Relaxed point defects in PbCa17O18 (P4/mmm)

Each is one defect in a periodic cell, named by the atoms that it adds and removes. Nearby atoms may have rearranged, and its site needn't be the most stable one. Unless it was free, the lattice is the bulk crystal's, which may come from another functional.

O in place of one Ca atom (Ca33O37Pb2, charge -3, atomic moments summing to 0.9 μB), loosely relaxed in r2SCAN:
72
Lattice="0 0 9.6499 10.2274 0 0 0 10.2274 0" pbc="T T T"
Ca 6.938 0.004 0.038
O 5.205 1.641 0.048
O 8.449 1.867 0.022
Ca 6.714 3.423 0.042
Ca 10.054 3.634 0.009
O 5.102 5.099 0.004
O 8.44 5.21 0.019
Ca 3.411 6.701 0.049
Ca 0.015 6.941 0.044
O 1.871 8.415 0.036
O 8.422 8.426 0.007
Ca 3.638 10.027 0.101
Ca 3.19 3.166 0.161
Pb 0.525 0.617 0.363
O 1.234 2.512 1.181
O 6.859 0.027 2.447
Ca 5.057 1.702 2.43
Ca 8.572 1.838 2.445
O 6.77 3.431 2.441
Ca 1.595 4.67 2.368
Ca 5.103 5.135 2.419
O 3.446 6.807 2.434
O 10.191 6.87 2.425
Ca 1.767 8.465 2.406
Ca 5.173 8.471 2.449
Ca 8.497 8.528 2.388
O 3.567 10.043 2.405
O 3.619 3.52 2.477
Ca 8.407 5.24 2.453
O 6.788 6.853 2.457
O 10.158 10.12 2.487
O 9.807 3.691 2.72
Ca 3.411 0.009 4.721
Ca 6.817 0.008 4.846
Pb 0.077 0.075 4.762
O 5.12 1.7 4.844
Ca 3.398 3.392 4.759
Ca 6.773 3.432 4.847
O 1.682 5.094 4.844
Ca 0.001 6.812 4.809
Ca 3.401 6.772 4.809
O 1.757 8.451 4.82
O 5.149 8.494 4.813
O 1.738 1.764 4.856
O 8.439 1.776 4.888
Ca 10.171 3.458 4.851
O 5.111 5.126 4.867
O 8.459 5.182 4.935
Ca 6.792 6.82 4.873
O 8.452 8.462 4.858
O 3.548 10.066 6.995
Ca 1.67 1.783 7.074
O 10.221 0.045 7.156
O 3.389 3.452 7.181
O 3.413 6.795 7.246
O 6.813 6.806 7.246
Ca 5.141 8.484 7.209
O 6.846 0.01 7.264
Ca 4.994 1.658 7.295
Ca 8.485 1.729 7.294
O 6.784 3.412 7.266
O 10.185 3.447 7.28
Ca 1.709 5.142 7.263
Ca 5.066 5.069 7.273
Ca 8.479 5.164 7.259
O 0.01 6.86 7.252
Ca 1.77 8.598 7.297
Ca 8.562 8.557 7.292
O 2.371 1.271 8.962
O 1.644 5.175 9.624
Ca 6.792 6.809 9.642
O 5.217 8.443 9.628

O in place of one Pb atom (Ca34O37Pb, charge -2), loosely relaxed in r2SCAN:
72
Lattice="0 0 9.6499 10.2274 0 0 0 10.2274 0" pbc="T T T"
O 0.034 0.353 1.217
Ca 8.573 1.658 2.249
Ca 1.662 1.666 2.26
Ca 1.69 8.534 2.28
Ca 8.522 8.521 2.29
Ca 5.114 1.706 2.368
O -0.001 3.405 2.391
O 3.423 3.423 2.391
O 6.802 3.423 2.39
Ca 1.704 5.107 2.37
Ca 5.111 5.111 2.401
Ca 8.52 5.102 2.369
O 3.419 6.809 2.393
O 6.803 6.806 2.395
O 10.225 6.837 2.378
Ca 5.11 8.522 2.37
O 3.387 10.221 2.378
O 6.838 10.219 2.377
O 10.218 10.168 2.691
O 5.11 1.686 4.79
O 1.781 1.782 4.834
O 8.441 1.782 4.836
Ca 3.408 3.408 4.791
Ca 6.815 3.405 4.79
Ca 10.223 3.394 4.796
O 1.691 5.109 4.795
O 5.112 5.107 4.792
O 8.531 5.11 4.794
Ca 3.415 6.807 4.797
Ca 6.806 6.806 4.8
Ca 10.226 6.825 4.798
O 1.799 8.422 4.839
O 8.42 8.42 4.84
O 5.111 8.534 4.792
Ca 3.392 10.222 4.796
Ca 6.829 10.224 4.796
Pb 10.224 10.208 5.016
Ca 5.111 1.706 7.224
O -0.001 3.404 7.211
O 3.434 3.434 7.188
O 6.789 3.433 7.188
Ca 1.704 5.108 7.227
Ca 5.111 5.112 7.191
Ca 8.52 5.105 7.226
O 3.428 6.797 7.2
O 6.797 6.796 7.203
O 10.224 6.819 7.21
Ca 5.112 8.522 7.224
O 3.405 10.221 7.208
O 6.819 10.222 7.208
Ca 1.701 1.697 7.298
Ca 8.523 1.699 7.302
Ca 1.694 8.525 7.317
Ca 8.528 8.526 7.32
O 10.225 10.226 7.273
Ca 3.324 0.006 9.613
Ca 6.889 0.004 9.612
O 5.11 1.69 9.627
O 1.911 1.899 9.563
O 8.312 1.891 9.568
Ca 10.225 3.291 9.621
Ca 3.452 3.455 9.619
Ca 6.773 3.453 9.62
O 1.69 5.108 9.627
O 5.112 5.127 9.626
O 8.531 5.11 9.626
Ca 3.439 6.784 9.618
Ca 6.784 6.785 9.617
Ca 10.225 6.867 9.616
O 1.863 8.344 9.618
O 8.359 8.347 9.625
O 5.11 8.534 9.625

O in place of one Pb atom (Ca34O37Pb, charge -4), loosely relaxed in r2SCAN:
72
Lattice="0 0 9.6499 10.2274 0 0 0 10.2274 0" pbc="T T T"
O 5.104 1.681 0
O 10.166 1.427 1.027
Ca 1.612 1.593 2.219
Ca 8.545 1.657 2.264
Ca 1.714 8.467 2.336
Ca 8.553 8.506 2.328
Ca 5.098 1.693 2.36
O 3.457 3.44 2.391
O 6.77 3.439 2.388
Ca 1.696 5.079 2.384
Ca 5.114 5.112 2.401
Ca 8.53 5.099 2.385
O 0.004 6.771 2.391
O 3.449 6.778 2.414
O 6.788 6.789 2.412
Ca 5.121 8.505 2.374
O 3.437 10.169 2.387
O 6.799 10.182 2.39
O 10.223 3.629 2.574
O 0.047 9.823 2.751
O 5.111 1.68 4.797
O 1.826 1.783 4.809
O 8.39 1.796 4.792
Ca 0.002 3.39 4.803
Ca 3.409 3.4 4.784
Ca 6.806 3.41 4.786
O 1.72 5.125 4.842
O 5.111 5.118 4.793
O 8.508 5.127 4.841
Ca 0 6.821 4.802
Ca 3.415 6.794 4.819
Ca 6.815 6.799 4.815
O 5.114 8.51 4.796
Ca 3.394 10.218 4.786
Ca 6.827 10.216 4.788
Pb 0.003 0 4.883
O 1.816 8.402 4.87
O 8.415 8.405 4.852
O 6.757 3.467 7.148
Ca 5.116 1.706 7.25
O 10.226 3.383 7.192
O 3.46 3.456 7.163
Ca 1.702 5.08 7.244
Ca 5.11 5.118 7.192
Ca 8.519 5.083 7.242
O -0.001 6.787 7.222
O 3.429 6.788 7.216
O 6.797 6.79 7.215
Ca 5.114 8.509 7.217
O 3.436 10.183 7.175
O 6.791 10.177 7.168
Ca 1.682 1.637 7.297
Ca 8.542 1.64 7.272
Ca 1.67 8.538 7.326
Ca 8.561 8.541 7.324
O 0.005 10.159 7.38
O 2.147 1.835 9.436
O 8.041 1.852 9.377
Ca 10.211 3.216 9.631
Ca 3.468 3.459 9.623
Ca 6.741 3.469 9.615
O 1.718 5.113 9.629
O 8.506 5.114 9.63
O 5.109 5.152 9.614
Ca 3.438 6.779 9.626
Ca 6.791 6.783 9.629
Ca 0.002 6.863 9.644
O 1.862 8.334 9.644
O 8.37 8.334 9.641
O 5.115 8.499 9.615
Ca 3.359 10.216 9.612
Ca 6.883 10.225 9.613

O in place of one Pb atom (Ca34O37Pb, charge -3, atomic moments summing to 0.9 μB), loosely relaxed in r2SCAN:
72
Lattice="0 0 9.6499 10.2274 0 0 0 10.2274 0" pbc="T T T"
Ca 10.224 3.097 0.019
O 10.199 0.878 0.947
Ca 1.63 1.614 2.258
Ca 8.577 1.625 2.271
Ca 1.682 8.515 2.318
Ca 8.549 8.523 2.316
Ca 5.109 1.702 2.357
O 3.442 3.435 2.392
O 6.781 3.435 2.393
O 10.225 3.459 2.442
Ca 1.695 5.085 2.361
Ca 5.112 5.122 2.401
Ca 8.528 5.089 2.361
O -0.001 6.792 2.4
O 3.43 6.797 2.409
O 6.796 6.798 2.408
Ca 5.114 8.521 2.364
O 3.407 10.206 2.39
O 6.818 10.208 2.391
O 0.009 10.024 2.753
O 5.111 1.683 4.789
O 1.804 1.787 4.795
O 8.417 1.789 4.797
Ca 3.41 3.407 4.787
Ca 6.811 3.41 4.787
Ca 10.226 3.386 4.794
O 1.696 5.107 4.809
O 5.112 5.117 4.79
O 8.528 5.107 4.809
Ca 3.408 6.801 4.812
Ca 6.818 6.802 4.811
Ca 10.226 6.814 4.812
O 1.804 8.41 4.842
O 8.421 8.411 4.839
O 5.112 8.522 4.791
Ca 3.395 10.219 4.795
Ca 6.827 10.218 4.796
Pb -0.001 10.206 4.957
Ca 5.113 1.709 7.23
O 3.453 3.449 7.169
O 10.226 3.381 7.212
O 6.769 3.451 7.167
Ca 1.697 5.083 7.25
Ca 5.111 5.123 7.189
Ca 8.527 5.084 7.25
O 3.424 6.797 7.213
O 6.8 6.796 7.212
O 10.226 6.798 7.223
Ca 5.113 8.521 7.221
O 3.417 10.208 7.195
O 6.808 10.208 7.194
Ca 1.697 1.672 7.281
Ca 8.526 1.673 7.277
Ca 1.671 8.54 7.332
Ca 8.554 8.539 7.332
O 10.226 10.208 7.385
O 2.033 1.906 9.489
O 8.188 1.913 9.479
Ca 3.324 0.013 9.619
Ca 6.906 0.015 9.619
O 5.112 1.692 9.629
Ca 3.467 3.473 9.625
Ca 6.754 3.476 9.624
O 1.713 5.115 9.63
O 8.512 5.116 9.631
O 5.112 5.151 9.617
Ca 3.438 6.793 9.63
Ca 6.787 6.793 9.629
Ca 10.226 6.848 9.64
O 1.858 8.345 9.643
O 8.367 8.344 9.642
O 5.113 8.533 9.617

Ca in place of one O atom (Ca35O35Pb2, charge +2), loosely relaxed in r2SCAN:
72
Lattice="0 0 9.6499 10.2274 0 0 0 10.2274 0" pbc="T T T"
O 8.452 1.755 0.022
O 8.454 8.478 0.022
Pb 0.006 0.003 0.238
Ca 1.798 2.109 2.139
Ca 1.799 8.124 2.14
O 3.346 0 2.331
O 3.442 3.486 2.349
O 3.444 6.747 2.348
O 6.781 0.004 2.406
Ca 5.097 1.729 2.375
Ca 8.405 1.787 2.403
O 6.79 3.423 2.392
O 10.208 3.408 2.362
Ca 1.69 5.119 2.383
Ca 5.124 5.115 2.371
Ca 8.502 5.116 2.384
O 6.788 6.806 2.392
O 10.208 6.825 2.362
Ca 8.4 8.444 2.404
Ca 5.1 8.504 2.375
Ca 1.609 0.008 3.607
O 1.83 1.785 4.738
O 1.831 8.452 4.739
Ca 6.676 0.003 4.811
O 5.098 1.719 4.817
O 8.277 1.823 4.819
Ca 3.419 3.445 4.811
Ca 10.209 3.412 4.798
Ca 6.751 3.466 4.821
O 1.665 5.117 4.768
O 5.082 5.116 4.798
O 8.522 5.116 4.782
Ca 3.42 6.79 4.809
Ca 6.751 6.767 4.823
Ca 10.21 6.821 4.798
O 8.276 8.408 4.82
O 5.098 8.513 4.817
Pb 9.584 10.226 4.956
Ca 3.69 0.001 5.069
O 6.776 0.003 7.227
Ca 1.669 1.713 7.219
O 3.4 3.423 7.189
O 6.795 3.425 7.237
O 10.2 3.392 7.181
Ca 1.69 5.117 7.183
Ca 5.113 5.116 7.2
Ca 8.493 5.116 7.185
O 3.401 6.809 7.19
O 6.794 6.807 7.236
O 10.201 6.841 7.181
Ca 1.669 8.52 7.213
O 3.401 0.003 7.253
Ca 8.471 1.717 7.288
Ca 5.127 1.757 7.276
Ca 5.128 8.475 7.277
Ca 8.47 8.513 7.292
O 10.22 0.002 7.749
Ca 3.455 3.473 9.537
Ca 3.453 6.76 9.537
Ca 3.408 0.002 9.598
Ca 6.787 0.002 9.646
O 5.099 1.711 9.643
O 1.78 1.84 9.581
Ca 6.798 3.44 9.628
Ca 10.18 3.449 9.559
O 1.68 5.115 9.625
O 5.126 5.117 9.602
O 8.516 5.117 9.611
Ca 6.799 6.792 9.63
Ca 10.182 6.784 9.56
O 1.781 8.393 9.581
O 5.099 8.522 9.643

Ca in place of one O atom (Ca35O35Pb2, charge +4), loosely relaxed in r2SCAN:
72
Lattice="0 0 9.6499 10.2274 0 0 0 10.2274 0" pbc="T T T"
Ca 6.714 0.004 0.016
O 5.105 1.709 0.031
Ca 3.435 3.444 0.022
Ca 10.226 3.428 0.026
O 5.113 5.116 0.019
O 8.525 5.116 0.037
Ca 3.437 6.791 0.026
Ca 10.226 6.805 0.028
O 5.107 8.525 0.032
O 1.687 5.116 0.053
O 1.763 1.719 0.193
O 1.761 8.511 0.172
Ca 1.278 10.222 1.395
O 6.844 0.004 2.413
Ca 5.111 1.727 2.444
Ca 8.373 1.833 2.42
O 6.805 3.414 2.419
Ca 1.711 5.115 2.432
Ca 5.148 5.117 2.431
Ca 8.514 5.117 2.43
O 6.808 6.818 2.418
Ca 8.374 8.401 2.422
Ca 5.112 8.504 2.443
O 10.218 3.358 2.452
O 3.494 3.503 2.477
O 3.492 6.729 2.477
O 10.221 6.877 2.453
O 3.202 10.222 2.462
Ca 1.892 2.138 2.688
Ca 1.893 8.094 2.701
Pb 10.179 0.004 4.611
Ca 6.759 0.003 4.822
O 5.087 1.702 4.831
O 8.475 1.732 4.769
Ca 6.77 3.458 4.83
O 1.69 5.117 4.834
O 8.508 5.116 4.848
Ca 6.77 6.774 4.829
O 5.089 8.53 4.832
O 8.474 8.502 4.772
Ca 3.4 0.001 4.889
O 1.72 1.767 4.912
Ca 3.467 3.478 4.943
Ca 10.193 3.461 4.891
O 5.122 5.116 4.875
Ca 3.468 6.752 4.95
Ca 10.192 6.772 4.895
O 1.722 8.463 4.915
O 10.126 0.004 6.795
Ca 8.386 1.835 7.082
Ca 8.388 8.4 7.081
Ca 5.103 1.728 7.236
Ca 1.719 1.752 7.248
O 6.779 3.431 7.233
O 6.781 6.803 7.234
Ca 5.104 8.503 7.236
O 3.375 0.003 7.266
O 6.848 0.003 7.256
O 3.386 3.408 7.293
O 10.198 3.375 7.284
Ca 1.684 5.115 7.288
Ca 5.107 5.117 7.286
Ca 8.501 5.117 7.279
O 3.387 6.823 7.295
O 10.198 6.857 7.285
Ca 1.72 8.481 7.255
Pb 9.758 0.006 9.024
Ca 3.578 0.004 9.54
O 8.432 1.716 9.619
Ca 6.775 3.449 9.642
Ca 6.776 6.785 9.64
O 8.436 8.521 9.625

Ca in place of one O atom (Ca35O35Pb2, charge -2, atomic moments summing to 1 μB), loosely relaxed in r2SCAN:
72
Lattice="0 0 9.6499 10.2274 0 0 0 10.2274 0" pbc="T T T"
O 1.82 2.121 0.04
Ca 10.204 3.393 0.031
Ca 6.774 3.454 0.011
O 1.68 5.115 0.019
O 5.129 5.117 0.034
O 8.502 5.115 0.043
Ca 6.778 6.783 0.012
Ca 10.211 6.833 0.031
O 1.821 8.113 0.044
O 8.278 1.852 0.243
O 8.303 8.375 0.223
Ca 8.83 10.221 1.232
O 3.493 0.002 2.389
O 6.794 0 2.387
Ca 5.108 1.718 2.441
Ca 1.784 1.783 2.369
O 3.441 3.444 2.429
Ca 1.693 5.116 2.418
Ca 5.077 5.117 2.448
O 3.441 6.79 2.432
Ca 1.785 8.45 2.363
Ca 5.111 8.515 2.442
O 6.729 3.509 2.5
O 10.195 3.481 2.467
Ca 8.51 5.117 2.454
O 6.728 6.724 2.493
O 10.198 6.75 2.47
Ca 8.38 2.09 2.683
Ca 8.382 8.138 2.695
Pb 10.223 0.002 4.188
Ca 3.382 0.001 4.792
Ca 6.9 0.003 4.839
O 5.144 1.714 4.81
O 1.91 1.898 4.846
Ca 3.441 3.46 4.839
Ca 3.44 6.774 4.839
O 1.91 8.338 4.848
O 5.146 8.518 4.811
O 8.324 1.948 4.948
Ca 0.038 3.386 4.886
Ca 6.75 3.487 4.947
O 1.699 5.116 4.857
O 5.097 5.117 4.893
O 8.524 5.117 4.857
Ca 0.044 6.847 4.888
Ca 6.75 6.743 4.95
O 8.325 8.282 4.951
O 10.168 0.003 6.449
O 3.566 0.001 7.155
Ca 8.6 1.647 7.249
Ca 1.754 1.699 7.157
Ca 5.121 1.731 7.186
O 3.456 3.447 7.237
O 3.456 6.786 7.236
Ca 1.757 8.536 7.164
Ca 5.124 8.501 7.187
O 6.835 0.003 7.253
O 6.804 3.445 7.3
O 10.22 3.408 7.269
Ca 1.707 5.115 7.286
Ca 5.105 5.117 7.286
Ca 8.532 5.116 7.275
O 6.805 6.787 7.3
O 10.224 6.827 7.272
Ca 8.602 8.585 7.25
Pb 0.754 0.018 9.334
Ca 6.587 0.008 9.532
Ca 3.528 0 9.627
O 5.1 1.737 9.63
Ca 3.454 3.482 9.642
Ca 3.455 6.752 9.641
O 5.106 8.497 9.631

Ca in place of one O atom (Ca35O35Pb2, charge -4), loosely relaxed in r2SCAN:
72
Lattice="0 0 9.6499 10.2274 0 0 0 10.2274 0" pbc="T T T"
O 1.815 2.15 0.034
Ca 10.192 3.392 0.038
Ca 6.769 3.458 0.01
O 1.683 5.114 0.012
O 5.128 5.117 0.045
O 8.491 5.112 0.032
Ca 6.773 6.783 0.013
Ca 10.199 6.829 0.037
O 1.812 8.081 0.034
O 8.248 1.862 0.232
O 8.285 8.36 0.198
Ca 8.738 10.212 1.245
O 6.701 0.002 2.344
O 3.522 0.002 2.375
Ca 1.809 1.792 2.374
O 3.454 3.46 2.432
O 10.205 3.534 2.444
Ca 1.687 5.116 2.431
Ca 5.082 5.118 2.447
O 10.206 6.693 2.448
O 3.453 6.775 2.437
Ca 1.811 8.447 2.359
Ca 5.112 1.715 2.459
O 6.718 3.516 2.499
Ca 8.513 5.115 2.467
O 6.718 6.717 2.484
Ca 5.117 8.519 2.459
Ca 8.416 2.101 2.698
Ca 8.424 8.119 2.729
Pb 10.225 0.003 3.848
Ca 3.26 0.001 4.788
Ca 7 0.004 4.799
O 5.149 1.727 4.808
O 8.514 5.116 4.849
Ca 3.463 6.754 4.847
O 5.151 8.503 4.809
Ca 0.064 3.292 4.873
Ca 3.467 3.483 4.851
Ca 6.741 3.5 4.94
O 1.709 5.116 4.854
O 5.108 5.119 4.91
Ca 0.075 6.939 4.878
O 1.993 1.969 4.96
O 8.278 2.006 4.997
Ca 6.74 6.729 4.952
O 8.277 8.222 4.997
O 1.99 8.27 4.97
O 10.169 10.226 6.428
O 3.561 0.004 7.186
O 6.832 0.004 7.249
Ca 8.63 1.621 7.226
Ca 1.725 1.676 7.183
Ca 5.119 1.728 7.157
Ca 8.538 5.115 7.247
Ca 5.119 8.507 7.159
Ca 1.728 8.559 7.195
Ca 8.63 8.608 7.231
O 10.218 3.414 7.279
O 3.472 3.466 7.264
O 6.789 3.458 7.311
Ca 1.704 5.116 7.272
Ca 5.111 5.117 7.296
O 3.473 6.768 7.266
O 6.79 6.774 7.311
O 10.219 6.817 7.28
Pb 0.74 0.026 9.437
Ca 6.557 0.014 9.514
Ca 3.538 0.002 9.621
O 5.091 1.755 9.619
Ca 3.453 3.49 9.643
Ca 3.455 6.748 9.642
O 5.099 8.483 9.62

Ca in place of one O atom (Ca35O35Pb2, charge +3, atomic moments summing to 0.4 μB), loosely relaxed in r2SCAN:
72
Lattice="0 0 9.6499 10.2274 0 0 0 10.2274 0" pbc="T T T"
Ca 6.768 0.003 0.005
O 8.454 1.753 0.034
O 8.455 8.481 0.034
Pb 10.196 0.003 0.139
Ca 1.836 2.129 2.116
Ca 1.835 8.106 2.117
O 3.322 0.001 2.328
O 3.467 6.74 2.35
O 6.822 0.003 2.419
Ca 5.107 1.726 2.378
Ca 8.399 1.804 2.409
O 6.803 3.416 2.406
O 10.212 3.389 2.374
O 3.467 3.493 2.35
Ca 1.702 5.116 2.388
Ca 5.135 5.116 2.384
Ca 8.508 5.116 2.391
O 6.803 6.816 2.408
O 10.213 6.843 2.375
Ca 8.398 8.428 2.411
Ca 5.108 8.507 2.378
Ca 1.511 0.003 3.515
O 1.81 1.759 4.704
O 1.807 8.472 4.709
Ca 6.681 0.003 4.816
O 5.1 1.718 4.812
Ca 3.428 3.446 4.806
Ca 10.218 3.429 4.804
Ca 6.761 3.457 4.828
O 1.675 5.116 4.773
O 5.098 5.116 4.801
O 8.523 5.116 4.788
Ca 3.43 6.788 4.805
Ca 6.762 6.776 4.831
Ca 10.218 6.803 4.804
O 5.1 8.515 4.81
O 8.344 1.766 4.879
O 8.345 8.466 4.88
Ca 3.64 0.003 5.019
Pb 9.673 0 5.18
O 3.384 0.002 7.238
O 6.798 0.003 7.229
Ca 1.698 1.743 7.206
O 3.393 3.421 7.184
O 6.78 3.431 7.242
O 10.197 3.388 7.189
Ca 1.685 5.116 7.187
Ca 5.109 5.116 7.194
Ca 8.493 5.116 7.193
O 3.393 6.812 7.184
O 6.781 6.801 7.243
O 10.197 6.844 7.19
Ca 1.698 8.49 7.205
Ca 5.111 1.743 7.265
Ca 8.411 1.789 7.339
Ca 8.411 8.443 7.342
Ca 5.112 8.489 7.265
O 10.127 0.002 7.512
Ca 3.462 3.479 9.533
Ca 3.462 6.754 9.533
Ca 3.412 0.002 9.589
O 5.095 1.711 9.644
O 1.763 1.819 9.551
Ca 6.782 3.451 9.643
Ca 10.185 3.462 9.572
O 1.685 5.116 9.633
O 5.124 5.117 9.605
O 8.509 5.117 9.62
Ca 6.783 6.782 9.646
Ca 10.186 6.771 9.573
O 1.764 8.414 9.553
O 5.096 8.523 9.643

Ca in place of one O atom (Ca35O35Pb2, charge +1, atomic moments summing to 0.6 μB), loosely relaxed in r2SCAN:
72
Lattice="0 0 9.6499 10.2274 0 0 0 10.2274 0" pbc="T T T"
O 8.448 1.753 0.022
O 8.449 8.481 0.021
Pb 10.224 0.002 0.259
Ca 1.818 2.084 2.159
Ca 1.815 8.149 2.159
O 0 3.413 2.34
O 3.449 3.485 2.338
O 3.447 6.748 2.337
O 0.002 6.815 2.342
O 3.296 0.002 2.357
O 6.749 0.003 2.401
Ca 5.099 1.732 2.375
Ca 8.413 1.794 2.443
O 6.777 3.429 2.373
Ca 1.696 5.114 2.375
Ca 5.125 5.117 2.361
Ca 8.503 5.117 2.395
O 6.777 6.801 2.373
Ca 8.412 8.436 2.443
Ca 5.101 8.501 2.376
Ca 1.518 0.003 3.701
O 1.88 1.821 4.718
O 1.88 8.409 4.718
Ca 6.685 0.004 4.814
O 5.112 1.729 4.813
O 8.355 2.026 4.786
Ca 10.21 3.413 4.793
Ca 3.431 3.455 4.81
Ca 6.753 3.483 4.819
O 1.688 5.116 4.762
O 5.079 5.116 4.793
O 8.527 5.115 4.783
Ca 3.434 6.777 4.81
Ca 6.753 6.75 4.82
Ca 10.211 6.816 4.794
O 8.359 8.202 4.786
O 5.111 8.504 4.813
Ca 3.703 0.004 5.024
Pb 9.47 0.002 5.014
O 3.393 0.003 7.235
Ca 1.657 1.699 7.189
O 3.398 3.429 7.194
O 6.784 3.431 7.247
O 10.21 3.399 7.193
Ca 1.69 5.116 7.179
Ca 5.112 5.116 7.206
Ca 8.5 5.117 7.175
O 3.399 6.805 7.195
O 6.783 6.802 7.246
O 10.212 6.834 7.195
Ca 1.657 8.535 7.187
O 6.711 0.004 7.261
Ca 8.458 1.72 7.261
Ca 5.113 1.76 7.27
Ca 5.116 8.475 7.271
Ca 8.458 8.511 7.263
O 0.003 0.003 7.776
Ca 3.449 3.471 9.538
Ca 3.45 6.762 9.537
Ca 3.395 0.003 9.599
Ca 6.783 0.003 9.647
O 5.087 1.709 9.646
O 1.785 1.836 9.582
Ca 6.8 3.438 9.627
Ca 10.186 3.44 9.561
O 1.685 5.117 9.616
O 5.122 5.117 9.598
O 8.52 5.117 9.613
Ca 6.801 6.794 9.629
Ca 10.187 6.794 9.563
O 1.787 8.397 9.583
O 5.088 8.525 9.647

Ca in place of one O atom (Ca35O35Pb2, charge -1, atomic moments summing to 0.4 μB), loosely relaxed in r2SCAN:
72
Lattice="0 0 9.6499 10.2274 0 0 0 10.2274 0" pbc="T T T"
O 1.857 2.026 0.002
Ca 10.225 3.402 0.032
Ca 6.788 3.45 0.009
O 1.692 5.116 0.024
O 5.136 5.116 0.024
O 8.522 5.115 0.032
Ca -0.001 6.831 0.032
Ca 6.789 6.782 0.01
O 1.86 8.21 0.001
O 8.329 1.831 0.216
O 8.332 8.399 0.215
Ca 8.779 10.225 1.334
O 3.47 0.002 2.389
O 6.776 0.002 2.408
Ca 5.106 1.719 2.441
Ca 1.799 1.794 2.386
O 3.441 3.443 2.422
Ca 1.704 5.115 2.428
Ca 5.081 5.116 2.442
Ca 8.517 5.117 2.44
O 3.439 6.789 2.424
Ca 1.8 8.441 2.382
Ca 5.107 8.513 2.441
O 6.729 3.51 2.48
O 10.213 3.478 2.459
O 6.728 6.72 2.477
O 10.215 6.754 2.46
Ca 8.387 2.124 2.691
Ca 8.387 8.106 2.703
Pb 10.2 0.003 4.213
Ca 3.382 0.002 4.797
Ca 6.875 0.003 4.845
O 5.134 1.706 4.819
O 1.892 1.889 4.834
Ca 3.442 3.459 4.841
O 8.524 5.117 4.846
Ca 3.441 6.774 4.84
O 1.893 8.349 4.833
O 5.134 8.527 4.819
O 8.327 1.947 4.943
Ca 0.035 3.399 4.89
Ca 6.74 3.488 4.94
O 1.696 5.116 4.861
O 5.094 5.117 4.888
Ca 6.739 6.742 4.944
Ca 0.039 6.833 4.89
O 8.326 8.282 4.949
O 10.176 0.003 6.443
Ca 1.744 1.701 7.143
Ca 1.746 8.535 7.144
O 3.505 0.003 7.186
Ca 5.113 1.725 7.193
Ca 8.592 1.658 7.225
O 3.451 3.44 7.24
O 3.449 6.793 7.239
Ca 5.113 8.508 7.194
Ca 8.593 8.574 7.226
O 6.838 0.003 7.254
O 0.003 3.397 7.28
O 6.813 3.431 7.298
Ca 1.715 5.115 7.282
Ca 5.107 5.116 7.282
Ca 8.538 5.116 7.27
O 0.005 6.837 7.28
O 6.812 6.8 7.3
Pb 0.675 0.007 9.393
Ca 6.6 0.003 9.526
Ca 3.519 0.001 9.629
O 5.109 1.725 9.635
Ca 3.46 3.475 9.642
Ca 3.46 6.757 9.641
O 5.11 8.508 9.634

Ca in place of one O atom (Ca35O35Pb2, charge -3, atomic moments summing to 0.6 μB), loosely relaxed in r2SCAN:
72
Lattice="0 0 9.6499 10.2274 0 0 0 10.2274 0" pbc="T T T"
O 1.862 2.045 0.017
Ca 6.789 3.442 0.011
Ca 10.22 3.395 0.042
O 1.695 5.117 0.015
O 5.138 5.116 0.036
O 8.515 5.114 0.031
Ca 6.791 6.793 0.014
Ca 10.221 6.839 0.041
O 1.864 8.191 0.017
O 8.315 1.835 0.2
O 8.325 8.392 0.181
Ca 8.707 10.213 1.349
O 6.679 0.004 2.347
O 3.489 0.002 2.372
Ca 1.805 1.798 2.411
O 3.45 3.46 2.425
O 10.218 3.529 2.439
Ca 1.698 5.116 2.44
Ca 5.085 5.118 2.439
O 10.22 6.7 2.442
O 3.447 6.773 2.429
Ca 1.807 8.441 2.402
Ca 5.102 1.717 2.454
O 6.72 3.511 2.482
Ca 8.518 5.116 2.458
O 6.719 6.718 2.471
Ca 5.106 8.517 2.453
Ca 8.422 2.124 2.711
Ca 8.424 8.096 2.745
Pb 10.202 0.002 3.908
Ca 3.28 0.003 4.787
Ca 6.977 0.004 4.799
O 5.14 1.718 4.812
Ca 3.468 3.481 4.85
O 8.522 5.117 4.845
Ca 3.464 6.754 4.845
O 5.141 8.514 4.812
O 1.98 1.966 4.935
Ca 0.06 3.32 4.877
Ca 6.732 3.501 4.936
O 1.707 5.117 4.859
O 5.103 5.118 4.906
Ca 0.068 6.909 4.881
O 1.978 8.274 4.94
O 8.282 2.018 4.991
Ca 6.73 6.726 4.951
O 8.278 8.21 4.997
O 10.161 0.002 6.406
O 3.503 0.004 7.209
O 6.827 0.004 7.244
Ca 8.61 1.64 7.201
Ca 1.721 1.683 7.154
Ca 5.11 1.726 7.165
Ca 5.109 8.508 7.166
Ca 1.723 8.554 7.159
Ca 8.611 8.593 7.208
O 0.002 3.404 7.289
O 6.793 3.449 7.312
O 3.464 3.46 7.264
Ca 1.712 5.116 7.267
Ca 5.113 5.116 7.298
Ca 8.538 5.115 7.252
O 0.004 6.828 7.29
O 3.464 6.774 7.264
O 6.792 6.781 7.314
Pb 0.678 0.011 9.451
Ca 6.581 0.007 9.505
Ca 3.497 0.002 9.634
O 5.096 1.729 9.619
Ca 3.461 3.478 9.643
Ca 3.462 6.756 9.642
O 5.098 8.507 9.619
